Relaxed point defects in InSiSe3 (R-3)

Each is one defect in a periodic cell, named by the atoms that it adds and removes. Nearby atoms may have rearranged, and its site needn't be the most stable one. Unless it was free, the lattice is the bulk crystal's, which may come from another functional.

One In vacancy (In9Se30Si10, charge +1, atomic moments summing to 1.3 μB), relaxed in r2SCAN+rVV10:
49
Lattice="0 -7.529 -6.7794 9.7805 -5.6468 0 -3.2602 -9.4113 6.7794" pbc="T T T"
In 3.268 -9.404 -6.735
Si 0.007 -7.55 -5.626
Se 8.701 -15.124 -5.024
Se 5.464 -13.178 -5.02
Se 2.166 -11.302 -4.974
Se 8.694 -11.294 -4.993
Se 5.448 -9.419 -4.999
Se 2.204 -7.522 -4.99
Se 7.594 -13.154 -1.893
Se 7.578 -16.936 -1.786
Se 4.381 -15.028 -1.761
Se 1.102 -13.179 -1.779
Se 1.041 -9.362 -1.819
Se 7.622 -9.385 -1.762
Se 4.365 -7.524 -1.76
Se 1.071 -5.701 -1.758
Se 4.3 -11.255 -1.721
Si 0.001 -11.264 -1.209
Si 6.524 -11.311 -1.213
Si 3.278 -16.929 -1.14
Si 3.225 -5.654 -1.141
In 6.638 -14.956 -0.062
In 3.289 -20.684 0.005
In 6.519 -18.826 -0.008
In 0.005 -15.056 -0.012
In 3.274 -13.2 0.003
In 3.113 -9.313 -0.014
In 6.541 -7.551 0.012
In -0.002 -3.907 0.009
Si -0.004 -11.244 1.139
Si 3.29 -16.923 1.153
Si 6.531 -11.282 1.179
Si 3.241 -5.696 1.233
Se -1.083 -13.176 1.729
Se 5.429 -13.201 1.743
Se 2.189 -11.283 1.744
Se 5.373 -9.396 1.728
Se 5.495 -16.932 1.756
Se 2.156 -15.034 1.781
Se -1.103 -9.383 1.796
Se 2.15 -7.562 1.83
Se -1.101 -5.708 1.781
Se 4.329 -15.063 5.016
Se -2.134 -11.339 5.032
Se 4.371 -11.302 4.992
Se 1.075 -9.402 5.016
Se -2.16 -7.529 5.017
Se 1.092 -13.154 5.078
Si 6.53 -15.087 5.638

One In vacancy (In9Se30Si10, charge -1, atomic moments summing to 1.2 μB), relaxed in r2SCAN+rVV10:
49
Lattice="0 -7.529 -6.7794 9.7805 -5.6468 0 -3.2602 -9.4113 6.7794" pbc="T T T"
In 3.245 -9.424 -6.757
Si -0.001 -7.552 -5.636
Se 8.698 -15.106 -5.021
Se 5.469 -13.168 -5.049
Se 2.167 -11.306 -5
Se 8.685 -11.29 -5.011
Se 5.44 -9.424 -5.015
Se 2.202 -7.529 -5.008
Se 7.585 -16.936 -1.766
Se 1.104 -13.191 -1.757
Se 7.618 -13.15 -1.839
Se 1.062 -9.393 -1.835
Se 7.613 -9.397 -1.766
Se 4.367 -7.522 -1.774
Se 1.069 -5.688 -1.793
Se 4.397 -15.03 -1.739
Se 4.296 -11.248 -1.721
Si 0.012 -11.264 -1.176
Si 6.516 -11.315 -1.164
Si 3.276 -16.919 -1.132
Si 3.218 -5.655 -1.149
In 6.529 -18.805 0.004
In 0.01 -15.058 -0.002
In 6.683 -14.943 -0.012
In 3.292 -13.168 0.003
In 3.088 -9.3 -0.008
In 6.527 -7.567 0.014
In -0.013 -3.951 0.009
Si -0.022 -11.246 1.147
Si 3.292 -16.932 1.152
Si 6.545 -11.274 1.156
Si 3.245 -5.697 1.174
Se -1.078 -13.198 1.736
Se 2.183 -11.293 1.742
Se 5.361 -9.399 1.723
Se 5.49 -16.922 1.755
Se 2.167 -15.048 1.784
Se 5.431 -13.18 1.761
Se -1.08 -9.388 1.796
Se 2.124 -7.525 1.805
Se -1.089 -5.667 1.808
Se 4.329 -15.071 5.013
Se -2.153 -11.349 5.034
Se 4.372 -11.289 5
Se 1.074 -9.409 5.024
Se -2.164 -7.533 5.021
Se 1.095 -13.155 5.051
Si 6.528 -15.092 5.64
In 3.274 -13.171 6.768

One In vacancy (In9Se30Si10, charge -3), relaxed in r2SCAN+rVV10:
49
Lattice="0 -7.529 -6.7794 9.7805 -5.6468 0 -3.2602 -9.4113 6.7794" pbc="T T T"
Si -0.004 -7.564 -5.641
Se 5.47 -13.153 -5.056
Se 8.712 -15.12 -5.037
Se 2.165 -11.307 -5.03
Se 8.687 -11.293 -5.019
Se 5.441 -9.423 -5.021
Se 2.206 -7.556 -5.03
Se 7.601 -13.11 -1.866
Se 1.102 -5.662 -1.86
Se 1.1 -13.213 -1.751
Se 1.013 -9.392 -1.821
Se 4.372 -7.514 -1.783
Se 7.585 -16.931 -1.728
Se 4.422 -15.032 -1.727
Se 4.264 -11.208 -1.722
Se 7.594 -9.392 -1.745
Si 3.219 -5.639 -1.168
Si 3.293 -16.908 -1.125
Si 0.027 -11.266 -1.143
Si 6.485 -11.314 -1.142
In 6.548 -18.777 0.037
In 0.018 -15.059 -0.007
In 6.807 -14.87 -0.009
In 3.303 -13.141 -0.023
In 3.008 -9.26 -0.018
In 6.496 -7.587 0.041
In -0.014 -4.075 -0.001
In 3.231 -1.935 -0.009
Si -0.024 -11.268 1.144
Si 6.535 -11.244 1.144
Si 3.247 -5.698 1.118
Si 3.3 -16.937 1.151
Se -1.062 -13.235 1.746
Se 5.437 -13.174 1.745
Se 2.183 -11.303 1.75
Se 5.309 -9.398 1.737
Se 5.483 -16.911 1.772
Se 2.174 -15.053 1.776
Se 2.135 -7.494 1.815
Se -1.123 -5.655 1.845
Se -1.076 -9.441 1.87
Se 4.337 -15.071 5.019
Se 1.135 -13.153 5.021
Se -2.175 -11.356 5.032
Se 4.391 -11.285 5.021
Se 1.088 -9.42 5.031
Se -2.172 -7.529 5.028
Si 6.533 -15.095 5.64
In 3.271 -13.184 6.769

One In vacancy (In9Se30Si10, charge -2, atomic moments summing to 0.6 μB), relaxed in r2SCAN+rVV10:
49
Lattice="0 -7.529 -6.7794 9.7805 -5.6468 0 -3.2602 -9.4113 6.7794" pbc="T T T"
Si -0.007 -7.559 -5.639
Se 8.697 -15.114 -5.027
Se 5.47 -13.153 -5.046
Se 2.172 -11.308 -5.022
Se 8.682 -11.294 -5.011
Se 5.444 -9.426 -5.019
Se 2.201 -7.549 -5.024
Se 7.615 -13.119 -1.851
Se 1.05 -9.408 -1.83
Se 4.377 -7.528 -1.788
Se 1.086 -5.683 -1.821
Se 7.588 -16.938 -1.735
Se 4.405 -15.025 -1.733
Se 1.094 -13.211 -1.749
Se 4.279 -11.229 -1.722
Se 7.607 -9.392 -1.75
Si 6.498 -11.309 -1.164
Si 3.236 -5.654 -1.162
Si 3.286 -16.913 -1.126
Si 0.027 -11.266 -1.149
In 6.54 -18.795 0.034
In 0.009 -15.06 0.001
In 6.743 -14.912 -0.016
In 3.282 -13.156 -0.012
In 3.032 -9.281 -0.023
In 6.507 -7.565 0.029
In -0.006 -3.995 0.01
In 3.24 -1.925 -0.002
Si 3.251 -5.695 1.131
Si 3.295 -16.936 1.153
Si -0.019 -11.263 1.153
Si 6.54 -11.253 1.16
Se 5.436 -13.177 1.742
Se 5.324 -9.395 1.718
Se 5.484 -16.917 1.768
Se 2.168 -15.051 1.779
Se -1.075 -13.214 1.761
Se 2.185 -11.303 1.755
Se -1.074 -9.409 1.836
Se 2.139 -7.512 1.802
Se -1.111 -5.649 1.823
Se 4.333 -15.065 5.014
Se 1.111 -13.157 5.016
Se -2.161 -11.345 5.022
Se 4.383 -11.288 5.016
Se 1.082 -9.419 5.032
Se -2.169 -7.529 5.028
Si 6.53 -15.091 5.642
In 3.271 -13.171 6.764

One Si vacancy (In10Se30Si9, charge +2), loosely relaxed in r2SCAN+rVV10:
49
Lattice="0 -7.529 -6.7794 9.7805 -5.6468 0 -3.2602 -9.4113 6.7794" pbc="T T T"
In 6.552 -11.294 -6.749
Se 0.171 -7.534 -5.328
Se 2.212 -11.207 -5.079
Se 8.632 -15.127 -4.962
Se 5.494 -13.167 -5.015
Se 5.385 -9.407 -5.001
Se 8.648 -11.234 -4.934
Se 1.224 -13.079 -1.889
Se 7.612 -16.913 -1.787
Se 4.379 -15.031 -1.752
Se 7.676 -13.18 -1.757
Se 1.132 -9.35 -1.77
Se 4.394 -7.581 -1.803
Se 1.102 -5.658 -1.795
Se 4.376 -11.287 -1.749
Se 7.661 -9.388 -1.739
Si 0.036 -11.253 -1.17
Si 3.295 -5.69 -1.17
Si 3.299 -16.941 -1.142
Si 6.566 -11.295 -1.111
In 0.228 -14.845 -0.198
In 6.544 -18.728 -0.014
In 6.57 -15.029 0.004
In 3.363 -13.145 0.03
In 3.283 -9.412 0.006
In 6.478 -7.581 0.013
In 0.035 -7.548 0.026
In 0.021 -3.852 0.001
Si 3.268 -16.944 1.144
Si 0.037 -11.312 1.114
Si 3.305 -5.625 1.114
Si 6.556 -11.295 1.172
Se -1.059 -13.26 1.693
Se 5.458 -16.955 1.797
Se 2.118 -15.069 1.763
Se 5.48 -13.212 1.805
Se 2.227 -11.304 1.761
Se -1.083 -9.445 1.797
Se 5.432 -9.413 1.818
Se 2.202 -7.516 1.77
Se -1.024 -5.652 1.816
Se 1.215 -13.267 4.893
Se 4.389 -11.322 5.022
Se 1.079 -9.42 5.023
Se 4.453 -15.073 5.158
Se -2.106 -11.278 5.175
Se -2.127 -7.543 5.181
Si 6.591 -15.066 5.836
In 0.223 -11.503 6.593

One Si vacancy (In10Se30Si9, charge -2), loosely relaxed in r2SCAN+rVV10:
49
Lattice="0 -7.529 -6.7794 9.7805 -5.6468 0 -3.2602 -9.4113 6.7794" pbc="T T T"
Se 8.781 -14.932 -5.299
Se 8.776 -11.458 -5.266
Se 1.998 -7.539 -5.274
Se 5.423 -9.443 -5.074
Se 5.443 -13.191 -4.992
Se 2.156 -11.3 -4.989
Se 7.608 -9.425 -1.854
Se 7.597 -16.947 -1.787
Se 4.355 -15.028 -1.785
Se 1.087 -13.194 -1.764
Se 7.621 -13.21 -1.806
Se 4.323 -11.306 -1.786
Se 1.092 -9.385 -1.786
Se 4.359 -7.529 -1.801
Se 1.067 -5.644 -1.778
Si 3.254 -16.95 -1.194
Si 6.53 -11.301 -1.184
Si 0.001 -11.288 -1.143
Si 3.263 -5.637 -1.135
In 6.512 -18.896 -0.002
In -0.067 -15.095 -0.008
In 6.524 -15.081 -0.028
In 3.244 -13.193 -0.008
In 3.279 -9.398 -0.042
In -0.006 -7.509 -0.019
In 6.58 -7.494 -0.04
In 0.008 -3.704 -0.043
Si 3.256 -16.955 1.087
Si -0.008 -11.287 1.139
Si 6.518 -11.302 1.097
Si 3.267 -5.64 1.146
Se 5.452 -16.95 1.728
Se 2.155 -15.064 1.749
Se 5.428 -13.205 1.741
Se 2.201 -11.285 1.737
Se 5.429 -9.398 1.721
Se 2.166 -7.563 1.735
Se -1.08 -5.651 1.745
Se -1.086 -13.163 1.807
Se -1.102 -9.38 1.759
Se 4.367 -11.289 4.942
Se 1.078 -9.397 4.947
Se 1.098 -13.151 5.024
Se 4.527 -15.059 5.232
Se -2.264 -11.129 5.23
Se -2.255 -7.647 5.228
In -0.05 -11.268 6.75
Si 6.527 -15.046 6.754
In 3.315 -13.208 6.757

One Si vacancy (In10Se30Si9, charge +1, atomic moments summing to 0.6 μB), loosely relaxed in r2SCAN+rVV10:
49
Lattice="0 -7.529 -6.7794 9.7805 -5.6468 0 -3.2602 -9.4113 6.7794" pbc="T T T"
In 6.601 -11.261 -6.684
Se 0.077 -7.559 -5.176
Se 2.241 -11.261 -5.084
Se 8.737 -15.407 -5.005
Se 5.541 -13.184 -4.983
Se 8.648 -10.932 -4.969
Se 5.313 -9.339 -5.024
Se 1.199 -13.085 -1.899
Se 7.597 -16.927 -1.794
Se 4.356 -15.02 -1.775
Se 7.687 -13.18 -1.79
Se 4.375 -11.299 -1.764
Se 1.135 -9.363 -1.794
Se 7.654 -9.397 -1.768
Se 4.459 -7.585 -1.778
Se 1.152 -5.68 -1.798
Si 3.271 -16.931 -1.17
Si 0.026 -11.254 -1.181
Si 3.349 -5.701 -1.156
Si 6.571 -11.298 -1.137
In 0.171 -14.85 -0.21
In 0.057 -3.879 -0.062
In 6.519 -18.712 -0.009
In 6.552 -15.02 -0.032
In 3.337 -13.15 0.022
In 3.3 -9.41 -0.024
In 0.042 -7.576 0.013
In 6.573 -7.606 0.09
Si 3.244 -16.905 1.115
Si 0.033 -11.302 1.102
Si 6.558 -11.318 1.148
Si 3.355 -5.649 1.127
Se 2.072 -15.043 1.737
Se -1.058 -13.221 1.7
Se 2.223 -11.289 1.74
Se 5.424 -16.846 1.786
Se 5.467 -13.223 1.78
Se 5.408 -9.46 1.803
Se -1.095 -9.438 1.776
Se 2.225 -7.538 1.755
Se -1.025 -5.726 1.788
Se 1.25 -13.263 4.926
Se 4.368 -11.296 4.989
Se 1.059 -9.406 4.986
Se 4.47 -15.074 5.237
Se -2.117 -11.233 5.197
Se -2.165 -7.576 5.226
Si 6.58 -15.071 6.048
In 0.189 -11.489 6.582

One Si vacancy (In10Se30Si9, charge -1, atomic moments summing to 0.6 μB), loosely relaxed in r2SCAN+rVV10:
49
Lattice="0 -7.529 -6.7794 9.7805 -5.6468 0 -3.2602 -9.4113 6.7794" pbc="T T T"
Se 8.797 -14.912 -5.305
Se 8.776 -11.479 -5.272
Se 1.978 -7.545 -5.313
Se 5.464 -13.19 -5.021
Se 2.159 -11.306 -4.987
Se 5.413 -9.433 -5.047
Se 7.577 -16.957 -1.779
Se 4.35 -15.031 -1.788
Se 1.086 -13.193 -1.777
Se 7.634 -13.204 -1.814
Se 4.317 -11.301 -1.783
Se 1.084 -9.401 -1.78
Se 7.628 -9.425 -1.844
Se 4.373 -7.528 -1.82
Se 1.077 -5.651 -1.78
Si 3.243 -16.946 -1.192
Si 6.53 -11.303 -1.198
Si -0.017 -11.3 -1.14
Si 3.274 -5.64 -1.146
In 6.489 -18.877 0.001
In -0.034 -15.058 -0.004
In 6.519 -15.069 -0.036
In 3.254 -13.199 -0.01
In 3.272 -9.391 -0.041
In -0.001 -7.52 -0.014
In 6.554 -7.53 -0.042
In 0.03 -3.721 -0.043
In 3.229 -1.899 -0.031
Si 3.244 -16.95 1.097
Si 6.536 -11.294 1.092
Si 3.278 -5.643 1.144
Si -0.007 -11.286 1.151
Se 5.442 -16.943 1.729
Se 5.436 -13.191 1.736
Se 2.207 -11.289 1.731
Se 5.437 -9.399 1.73
Se 2.171 -7.559 1.736
Se -1.059 -5.637 1.736
Se 2.147 -15.061 1.77
Se -1.107 -13.162 1.797
Se -1.116 -9.386 1.763
Se 4.362 -11.283 4.942
Se 1.112 -13.162 4.998
Se 1.056 -9.398 4.975
Se -2.263 -11.106 5.246
Se -2.273 -7.676 5.249
Se 4.537 -15.049 5.257
Si 6.516 -15.049 6.757
In 3.296 -13.166 6.761

One Se vacancy (In10Se29Si10, charge +2), loosely relaxed in r2SCAN+rVV10:
49
Lattice="0 -7.529 -6.7794 9.7805 -5.6468 0 -3.2602 -9.4113 6.7794" pbc="T T T"
In 3.51 -9.466 -6.516
Si 0.089 -7.676 -5.721
Se 8.747 -11.389 -5.159
Se 8.69 -15.136 -5.087
Se 5.487 -13.162 -5.053
Se 2.242 -7.548 -5.072
Se 2.157 -11.294 -4.984
Se 5.59 -9.453 -4.869
Se 7.574 -16.904 -1.804
Se 4.323 -15.061 -1.773
Se 1.119 -13.188 -1.829
Se 7.634 -13.179 -1.793
Se 4.353 -11.27 -1.776
Se 1.113 -9.398 -1.805
Se 4.346 -7.504 -1.805
Se 1.031 -5.575 -1.754
Se 7.696 -9.37 -1.706
Si -0.001 -11.299 -1.181
Si 3.239 -16.948 -1.092
Si 6.545 -11.288 -1.128
Si 3.235 -5.62 -1.146
In 6.531 -18.684 0.01
In 0.044 -15.02 -0.044
In 6.52 -15.016 -0.014
In 3.259 -13.177 -0.02
In 3.256 -9.427 -0.012
In 0.004 -7.614 -0.032
In 6.462 -7.57 -0.018
In -0.075 -4.024 0.203
Si 0.011 -11.307 1.101
Si 3.269 -5.667 1.14
Si 3.306 -16.909 1.196
Si 6.486 -11.308 1.156
Se -1.1 -13.219 1.716
Se 2.199 -11.316 1.743
Se 5.505 -16.902 1.807
Se 2.139 -15.044 1.792
Se 5.386 -13.208 1.751
Se -1.1 -9.435 1.766
Se 5.398 -9.402 1.789
Se 2.16 -7.557 1.756
Se -1.11 -5.789 1.856
Se 4.254 -15.06 4.881
Se -2.143 -7.455 4.874
Se 0.992 -13.073 5.027
Se 4.362 -11.305 5.04
Se 1.012 -9.489 5.095
Si 6.251 -14.592 5.685
In 3.21 -13.151 6.743

One Se vacancy (In10Se29Si10, charge -2), loosely relaxed in r2SCAN+rVV10:
49
Lattice="0 -7.529 -6.7794 9.7805 -5.6468 0 -3.2602 -9.4113 6.7794" pbc="T T T"
In 6.464 -11.277 -6.752
Si -0.026 -7.495 -5.908
Se 8.729 -15.016 -5.052
Se 8.666 -11.295 -5.057
Se 5.288 -9.42 -5.086
Se 5.516 -13.264 -4.984
Se 2.106 -7.495 -5.03
Se 2.282 -11.5 -4.608
Se 7.584 -16.903 -1.767
Se 4.308 -15.044 -1.77
Se 7.665 -13.174 -1.761
Se 7.742 -9.361 -1.776
Se 4.384 -7.564 -1.759
Se 1.076 -13.202 -1.717
Se 4.404 -11.292 -1.748
Se 1.109 -9.398 -1.742
Se 1.115 -5.655 -1.739
Si 3.155 -16.947 -1.179
Si -0.009 -11.283 -1.118
Si 6.618 -11.244 -1.139
Si 3.289 -5.683 -1.057
In 6.472 -18.843 0
In -0.076 -15.082 0.019
In 6.513 -15.055 -0.015
In 3.257 -13.193 0.003
In 3.309 -9.422 -0.011
In 0.028 -7.477 0.034
In 6.61 -7.521 -0.042
In 0.352 -3.53 0
In 2.894 -2.03 -0.039
Si 3.184 -16.958 1.1
Si 6.605 -11.27 1.135
Si -0.012 -11.282 1.162
Si 3.309 -5.712 1.239
Se 5.396 -16.947 1.729
Se 5.467 -13.174 1.743
Se -0.975 -5.563 1.73
Se 2.131 -15.049 1.771
Se -1.13 -13.14 1.827
Se 2.202 -11.309 1.759
Se -1.124 -9.382 1.779
Se 5.462 -9.407 1.763
Se 2.196 -7.65 1.769
Se 1.057 -13.198 5.025
Se 4.307 -11.27 4.976
Se 0.951 -9.421 4.999
Se 4.245 -14.964 5.066
Se -2.214 -7.436 5.062
Si 6.587 -15.239 5.325

One Se vacancy (In10Se29Si10, charge -4), relaxed in r2SCAN+rVV10:
49
Lattice="0 -7.529 -6.7794 9.7805 -5.6468 0 -3.2602 -9.4113 6.7794" pbc="T T T"
Si 0.006 -7.523 -5.752
Se 5.305 -9.411 -5.17
Se 8.652 -11.258 -5.08
Se 5.452 -13.214 -4.995
Se 2.133 -7.418 -4.892
Se 8.617 -14.901 -4.818
Se 2.209 -11.41 -4.687
Se 4.424 -15.024 -1.765
Se 7.51 -9.397 -1.829
Se 1.117 -5.748 -1.812
Se 7.611 -16.916 -1.748
Se 1.055 -13.233 -1.695
Se 7.644 -13.152 -1.717
Se 4.293 -11.349 -1.72
Se 1.08 -9.399 -1.727
Se 4.407 -7.584 -1.697
Si 3.264 -16.93 -1.23
Si 0.012 -11.298 -1.101
Si 6.505 -11.257 -1.116
Si 3.267 -5.681 -1.1
In 0.215 -3.404 -0.141
In 6.523 -18.891 -0.014
In -0.058 -15.175 0.046
In 6.552 -15.048 0.013
In 3.246 -13.225 0.009
In 3.276 -9.394 -0.009
In 6.448 -3.779 -0.023
In 6.644 -7.528 0.06
In 0.028 -7.38 0.051
Si 3.24 -17.001 1.048
Si -0.008 -11.285 1.176
Si 6.558 -11.285 1.16
Si 3.249 -5.605 1.198
Se 5.446 -16.962 1.709
Se 2.192 -15.096 1.753
Se 5.444 -13.195 1.78
Se -1.093 -13.149 1.844
Se 2.202 -11.302 1.768
Se -1.1 -9.376 1.794
Se 5.413 -9.427 1.804
Se 2.182 -7.58 1.753
Se -1.049 -5.542 1.764
Se 1.153 -13.319 4.892
Se 4.372 -11.291 4.943
Se 1.133 -9.291 4.861
Se 4.355 -15.051 5.123
Se -2.178 -7.546 5.105
Si 6.698 -15.397 5.485
In -0.44 -11.293 6.412

One Se vacancy (In10Se29Si10, charge +1, atomic moments summing to 0.5 μB), relaxed in r2SCAN+rVV10:
49
Lattice="0 -7.529 -6.7794 9.7805 -5.6468 0 -3.2602 -9.4113 6.7794" pbc="T T T"
In 3.505 -9.443 -6.526
Si 0.052 -7.609 -5.839
Se 8.69 -15.084 -5.091
Se 8.745 -11.382 -5.094
Se 2.205 -7.543 -5.091
Se 5.466 -13.161 -5.024
Se 2.153 -11.274 -4.973
Se 5.595 -9.453 -4.896
Se 7.577 -16.918 -1.785
Se 4.317 -15.05 -1.769
Se 1.119 -13.168 -1.808
Se 7.627 -13.177 -1.78
Se 4.348 -11.264 -1.766
Se 1.105 -9.38 -1.786
Se 4.319 -7.491 -1.787
Se 7.686 -9.372 -1.711
Se 1.019 -5.543 -1.727
Si -0.006 -11.285 -1.162
Si 3.24 -16.952 -1.112
Si 6.54 -11.283 -1.123
Si 3.225 -5.599 -1.124
In -0.003 -15.024 -0.052
In 6.523 -18.806 0.001
In 6.519 -15.045 -0.016
In 3.249 -13.177 -0.006
In 3.255 -9.407 -0.001
In -0.004 -7.582 -0.018
In 6.486 -7.519 -0.037
In -0.096 -3.968 0.223
Si 0.009 -11.3 1.12
Si 3.302 -16.907 1.175
Si 6.482 -11.3 1.16
Si 3.261 -5.649 1.161
Se 5.506 -16.929 1.775
Se 2.13 -15.046 1.779
Se -1.088 -13.203 1.751
Se 5.391 -13.208 1.755
Se 2.203 -11.296 1.754
Se -1.105 -9.423 1.772
Se 5.405 -9.384 1.776
Se 2.146 -7.541 1.769
Se -1.116 -5.766 1.865
Se 4.253 -15.036 4.94
Se 1.001 -13.068 5.049
Se 4.359 -11.298 5.007
Se -2.186 -7.454 4.958
Se 1.013 -9.47 5.077
Si 6.484 -15.03 5.427
In 3.301 -13.182 6.744

One Se vacancy (In10Se29Si10, charge -1, atomic moments summing to 0.6 μB), relaxed in r2SCAN+rVV10:
49
Lattice="0 -7.529 -6.7794 9.7805 -5.6468 0 -3.2602 -9.4113 6.7794" pbc="T T T"
Si -0.006 -7.523 -5.791
Se 5.368 -9.431 -5.057
Se 8.705 -15.04 -5.002
Se 5.491 -13.223 -4.999
Se 8.677 -11.306 -5.036
Se 2.144 -7.505 -4.985
Se 2.222 -11.401 -4.774
Se 7.583 -16.934 -1.771
Se 4.321 -15.046 -1.778
Se 1.095 -13.182 -1.751
Se 7.651 -13.18 -1.775
Se 4.369 -11.286 -1.766
Se 1.096 -9.372 -1.754
Se 7.69 -9.366 -1.774
Se 4.364 -7.535 -1.774
Se 1.08 -5.586 -1.74
Si 3.197 -16.953 -1.173
Si 6.578 -11.264 -1.15
Si -0.005 -11.279 -1.134
Si 3.267 -5.649 -1.096
In 6.498 -18.864 -0.013
In -0.052 -15.068 0.004
In 6.511 -15.061 -0.022
In 3.259 -13.187 -0.001
In 3.284 -9.413 -0.019
In 0.005 -7.488 0.023
In 6.568 -7.519 -0.029
In 0.175 -3.613 0.039
In 3.073 -1.95 0.04
Si 3.223 -16.947 1.108
Si -0.007 -11.284 1.146
Si 6.562 -11.274 1.127
Si 3.292 -5.684 1.196
Se 5.431 -16.953 1.731
Se 5.45 -13.18 1.745
Se -1.022 -5.595 1.747
Se 2.14 -15.048 1.767
Se -1.113 -13.162 1.797
Se 2.2 -11.299 1.754
Se -1.127 -9.394 1.772
Se 5.434 -9.397 1.758
Se 2.18 -7.6 1.761
Se 1.039 -13.151 5.024
Se 4.336 -11.291 4.972
Se 0.99 -9.415 5.006
Se 4.314 -15.031 5.062
Se -2.192 -7.527 5.055
Si 6.624 -15.293 5.475
In 3.248 -13.172 6.771

One Se vacancy (In10Se29Si10, charge -3, atomic moments summing to 0.7 μB), relaxed in r2SCAN+rVV10:
49
Lattice="0 -7.529 -6.7794 9.7805 -5.6468 0 -3.2602 -9.4113 6.7794" pbc="T T T"
Si -0.013 -7.49 -5.836
Se 8.64 -11.27 -5.066
Se 5.284 -9.411 -5.126
Se 8.683 -14.958 -4.953
Se 5.493 -13.247 -4.996
Se 2.109 -7.443 -4.956
Se 2.253 -11.466 -4.638
Se 7.597 -16.91 -1.757
Se 4.366 -15.029 -1.769
Se 7.66 -9.384 -1.794
Se 1.12 -5.714 -1.778
Se 1.065 -13.219 -1.7
Se 7.657 -13.167 -1.743
Se 4.362 -11.317 -1.741
Se 1.098 -9.403 -1.736
Se 4.399 -7.586 -1.728
Si 3.205 -16.932 -1.206
Si 0.001 -11.291 -1.107
Si 6.574 -11.248 -1.127
Si 3.283 -5.69 -1.081
In 2.825 -1.94 -0.23
In 6.49 -18.863 -0.004
In -0.072 -15.123 0.038
In 6.529 -15.049 0.001
In 3.257 -13.202 0.004
In 3.299 -9.418 -0.006
In 6.631 -7.525 -0.007
In 0.031 -7.441 0.037
In 6.44 -3.749 0.001
In 0.295 -3.518 -0.008
Si 3.202 -16.98 1.074
Si 6.584 -11.277 1.149
Si -0.009 -11.285 1.171
Si 3.287 -5.666 1.217
Se 5.413 -16.953 1.717
Se 2.161 -15.067 1.759
Se 5.456 -13.181 1.765
Se -1.117 -13.141 1.837
Se 2.202 -11.309 1.768
Se -1.111 -9.381 1.784
Se 5.443 -9.415 1.786
Se 2.196 -7.621 1.756
Se -1.013 -5.575 1.763
Se 1.036 -9.351 4.926
Se 1.102 -13.266 4.95
Se 4.337 -11.273 4.959
Se 4.297 -14.988 5.092
Se -2.197 -7.48 5.079
Si 6.637 -15.293 5.399

One interstitial In atom (In11Se30Si10, charge +1), relaxed in r2SCAN+rVV10:
51
Lattice="0 -7.529 -6.7794 9.7805 -5.6468 0 -3.2602 -9.4113 6.7794" pbc="T T T"
Si -0.02 -7.514 -5.733
Se 2.064 -11.307 -5.161
Se 5.502 -9.495 -5.204
Se 2.208 -7.434 -5.21
Se 8.647 -11.295 -5.069
Se 8.782 -15.085 -5.021
Se 5.473 -13.085 -4.989
In 3.268 -9.413 -3.397
Se 7.601 -16.926 -1.752
Se 1.174 -13.112 -1.791
Se 7.526 -9.385 -1.773
Se 1.054 -5.737 -1.805
Se 4.366 -14.984 -1.747
Se 7.663 -13.177 -1.726
Se 4.322 -11.389 -1.581
Se 1.029 -9.33 -1.59
Se 4.462 -7.515 -1.629
Si 3.283 -16.92 -1.214
Si -0.006 -11.304 -1.077
Si 6.55 -11.31 -1.06
Si 3.225 -5.647 -1.142
In 0.009 -14.978 -0.187
In -0.049 -3.776 -0.178
In 6.515 -18.828 -0.019
In 6.539 -15.053 0.008
In 3.259 -13.256 0.176
In 3.263 -9.427 0.212
In -0.043 -7.489 0.182
In 6.576 -7.516 0.165
Si 3.28 -16.933 1.064
Si 3.3 -5.646 1.131
Si -0.014 -11.316 1.201
Si 6.535 -11.299 1.221
Se 5.453 -16.955 1.741
Se -1.096 -13.252 1.737
Se 2.098 -15.127 1.776
Se 5.482 -13.224 1.849
Se 2.182 -7.502 1.848
Se -1.042 -5.56 1.81
Se 2.178 -11.335 1.865
Se -1.134 -9.437 1.857
Se 5.449 -9.397 1.88
Se 1.083 -13.203 4.92
Se -2.181 -11.31 4.887
Se 4.407 -11.267 4.911
Se 1.089 -9.371 4.905
Se -2.214 -7.485 4.92
Se 4.308 -15.145 4.953
Si 6.513 -15.056 5.544
In 3.311 -13.216 6.581
In 0.002 -11.281 6.559

One interstitial In atom (In11Se30Si10, charge +3), relaxed in r2SCAN+rVV10:
51
Lattice="0 -7.529 -6.7794 9.7805 -5.6468 0 -3.2602 -9.4113 6.7794" pbc="T T T"
Si -0.039 -7.547 -5.629
Se 2.189 -11.272 -5.103
Se 5.419 -9.448 -5.104
Se 2.213 -7.543 -5.102
Se 8.764 -15.129 -4.963
Se 5.515 -13.162 -5.026
Se 8.64 -11.295 -5.02
In 3.27 -9.413 -3.395
Se 7.588 -16.936 -1.789
Se 7.67 -13.176 -1.773
Se 1.196 -13.147 -1.841
Se 7.543 -9.339 -1.832
Se 1.014 -5.66 -1.767
Se 4.353 -15.006 -1.727
Se 4.319 -11.282 -1.688
Se 1.113 -9.377 -1.689
Se 4.339 -7.551 -1.688
Si -0.001 -11.338 -1.17
Si 6.571 -11.276 -1.163
Si 3.195 -5.618 -1.151
Si 3.269 -16.931 -1.127
In 0.052 -14.962 -0.143
In -0.092 -3.71 -0.142
In 6.508 -18.821 0.001
In 6.541 -15.061 -0.015
In 3.217 -13.275 0.135
In 6.62 -7.581 0.125
In -0.051 -7.423 0.125
In 3.238 -9.416 0.259
Si -0.001 -11.304 1.117
Si 6.508 -11.282 1.129
Si 3.332 -5.676 1.139
Si 3.274 -16.897 1.16
Se -1.086 -13.229 1.715
Se 5.466 -16.945 1.779
Se 2.074 -15.09 1.831
Se 5.444 -13.198 1.765
Se 2.178 -11.351 1.825
Se -1.096 -9.403 1.766
Se 5.439 -9.39 1.84
Se 2.145 -7.49 1.842
Se -1.07 -5.54 1.769
Se 1.122 -13.215 4.925
Se -2.169 -11.316 4.922
Se 1.09 -9.356 4.944
Se 4.338 -15.165 4.993
Se 4.363 -11.302 5.001
Se -2.176 -7.51 5.004
Si 6.539 -15.073 5.638
In 0.027 -11.292 6.51
In 3.321 -13.285 6.639
